Relaxed structures: P42/mnm MgF2(100) on F-43m AlP(110)

3 cells of MgF2(100) on 2 of AlP(110), with [01-1] along [001]; the film is strained by +4.2% and −2.7% in the plane and −0.1% along its normal. The learned potential PET-MAD placed the film on the substrate, for up to three pairs of terminations. DFT then relaxed up to 6 Å on each side of the interface, with the rest of the substrate held and the rest of the film rigid, and the same atoms of each slab alone.

The interface (20 Al, 48 F, 24 Mg and 20 P atoms), relaxed in r2SCAN+rVV10:
112
Lattice="0 5.4636 0 -7.7267 0 0 0 0 50.4" pbc="T T F"
P -3.868 1.223 6.659
P -0.005 1.223 6.659
Al -5.799 2.326 7.266
Al -1.936 2.326 7.266
Al -3.864 0.003 8.681
Al -0.001 0.003 8.681
P -5.797 4.099 8.776
P -1.934 4.099 8.776
P -3.863 1.342 10.674
P 0 1.342 10.674
Al -5.794 2.717 10.713
Al -1.93 2.717 10.713
Al -3.863 0 12.621
Al 0 0 12.621
P -5.795 4.098 12.621
P -1.932 4.098 12.621
P -3.863 1.366 14.553
P 0 1.366 14.553
Al -5.795 2.732 14.553
Al -1.932 2.732 14.553
Al -3.863 0 16.484
Al 0 0 16.484
P -5.795 4.098 16.484
P -1.932 4.098 16.484
P -3.863 1.366 18.416
P 0 1.366 18.416
Al -5.795 2.732 18.416
Al -1.932 2.732 18.416
Al -3.847 5.424 20.307
Al -0.006 0.009 20.351
P -5.806 4.092 20.368
P -1.911 4.067 20.374
P -3.852 1.383 22.175
P -7.724 1.354 22.316
Al -5.778 2.699 22.297
Al -1.939 2.745 22.367
Al -7.632 5.205 24.031
Al -3.946 5.427 23.991
P -5.717 3.867 24.33
P -1.99 4.163 24.266
F -4.399 0.957 25.393
F -7.247 0.55 25.602
F -1.978 1.564 26.044
Mg -2.788 3.233 26.514
Mg -5.467 5.35 26.613
Mg -0.313 1.715 26.874
F -3.674 4.861 27.445
F -6.22 1.454 27.602
F -1.04 3.361 27.563
F -3.66 2.27 28.017
F -6.227 4.186 28.029
F -0.987 0.539 28.236
Mg -2.88 0.624 28.889
Mg -5.395 2.547 28.964
Mg -0.271 4.349 29.029
F -4.66 0.85 29.828
F -7.213 2.701 29.859
F -2.101 4.499 29.86
F -2.099 1.769 30.37
F -4.651 3.608 30.392
F -7.22 5.411 30.436
Mg -0.275 1.596 31.283
Mg -2.85 3.417 31.283
Mg -5.426 5.239 31.283
F -6.204 1.403 32.173
F -1.053 3.224 32.173
F -3.628 5.045 32.173
F -1.054 0.491 32.683
F -3.629 2.312 32.683
F -6.205 4.133 32.683
Mg -2.85 0.685 33.574
Mg -5.426 2.507 33.574
Mg -0.275 4.328 33.574
F -4.647 0.879 34.464
F -7.223 2.7 34.464
F -2.071 4.521 34.464
F -2.073 1.789 34.975
F -4.648 3.611 34.975
F -7.224 5.432 34.975
Mg -0.275 1.596 35.865
Mg -2.85 3.417 35.865
Mg -5.426 5.239 35.865
F -6.204 1.403 36.754
F -1.053 3.224 36.754
F -3.628 5.045 36.754
F -1.054 0.491 37.264
F -3.629 2.312 37.264
F -6.205 4.133 37.264
Mg -2.85 0.685 38.155
Mg -5.426 2.507 38.155
Mg -0.275 4.328 38.155
F -4.658 0.861 39.034
F -7.233 2.682 39.034
F -2.082 4.503 39.034
F -2.084 1.768 39.591
F -4.66 3.589 39.591
F -7.236 5.41 39.591
Mg -0.274 1.596 40.464
Mg -2.849 3.417 40.464
Mg -5.425 5.239 40.464
F -6.173 1.446 41.323
F -1.022 3.267 41.323
F -3.598 5.088 41.323
F -0.99 0.583 41.971
F -3.565 2.404 41.971
F -6.141 4.225 41.971
Mg -2.888 0.629 42.814
Mg -5.463 2.45 42.814
Mg -0.312 4.271 42.814
F -4.524 1.046 43.752
F -7.099 2.867 43.752
F -1.948 4.688 43.752

The strained slab of P42/mnm MgF2(100) alone (48 F and 24 Mg atoms), relaxed in r2SCAN+rVV10:
72
Lattice="0 5.4636 0 -7.7267 0 0 0 0 32" pbc="T T F"
F -7.099 0.104 6.984
F -1.948 1.925 6.984
F -4.524 3.746 6.984
Mg -0.304 1.519 7.904
Mg -2.879 3.34 7.904
Mg -5.455 5.161 7.904
F -6.13 1.475 8.747
F -0.979 3.296 8.747
F -3.555 5.117 8.747
F -1.012 0.518 9.398
F -3.587 2.339 9.398
F -6.163 4.16 9.398
Mg -2.837 0.668 10.248
Mg -5.413 2.489 10.248
Mg -0.262 4.31 10.248
F -4.649 0.839 11.125
F -7.224 2.66 11.125
F -2.073 4.481 11.125
F -2.072 1.752 11.683
F -4.647 3.573 11.683
F -7.223 5.394 11.683
Mg -0.265 1.576 12.565
Mg -2.841 3.397 12.565
Mg -5.416 5.218 12.565
F -6.194 1.382 13.454
F -1.043 3.203 13.454
F -3.619 5.024 13.454
F -1.044 0.47 13.964
F -3.62 2.291 13.964
F -6.195 4.113 13.964
Mg -2.841 0.665 14.855
Mg -5.416 2.486 14.855
Mg -0.265 4.308 14.855
F -4.638 0.859 15.745
F -7.213 2.68 15.745
F -2.062 4.501 15.745
F -2.063 1.769 16.256
F -4.639 3.59 16.256
F -7.214 5.411 16.256
Mg -0.265 1.576 17.146
Mg -2.841 3.397 17.146
Mg -5.416 5.218 17.146
F -6.194 1.382 18.035
F -1.043 3.203 18.035
F -3.619 5.024 18.035
F -1.044 0.47 18.545
F -3.62 2.291 18.545
F -6.195 4.113 18.545
Mg -2.841 0.665 19.436
Mg -5.416 2.486 19.436
Mg -0.265 4.308 19.436
F -4.648 0.841 20.315
F -7.224 2.662 20.315
F -2.072 4.483 20.315
F -2.075 1.747 20.872
F -4.651 3.569 20.872
F -7.226 5.39 20.872
Mg -0.264 1.576 21.745
Mg -2.84 3.397 21.745
Mg -5.415 5.218 21.745
F -6.163 1.426 22.604
F -1.012 3.247 22.604
F -3.588 5.068 22.604
F -0.98 0.562 23.252
F -3.556 2.383 23.252
F -6.132 4.205 23.252
Mg -2.878 0.608 24.095
Mg -5.454 2.43 24.095
Mg -0.303 4.251 24.095
F -4.514 1.025 25.034
F -7.09 2.846 25.034
F -1.939 4.668 25.034
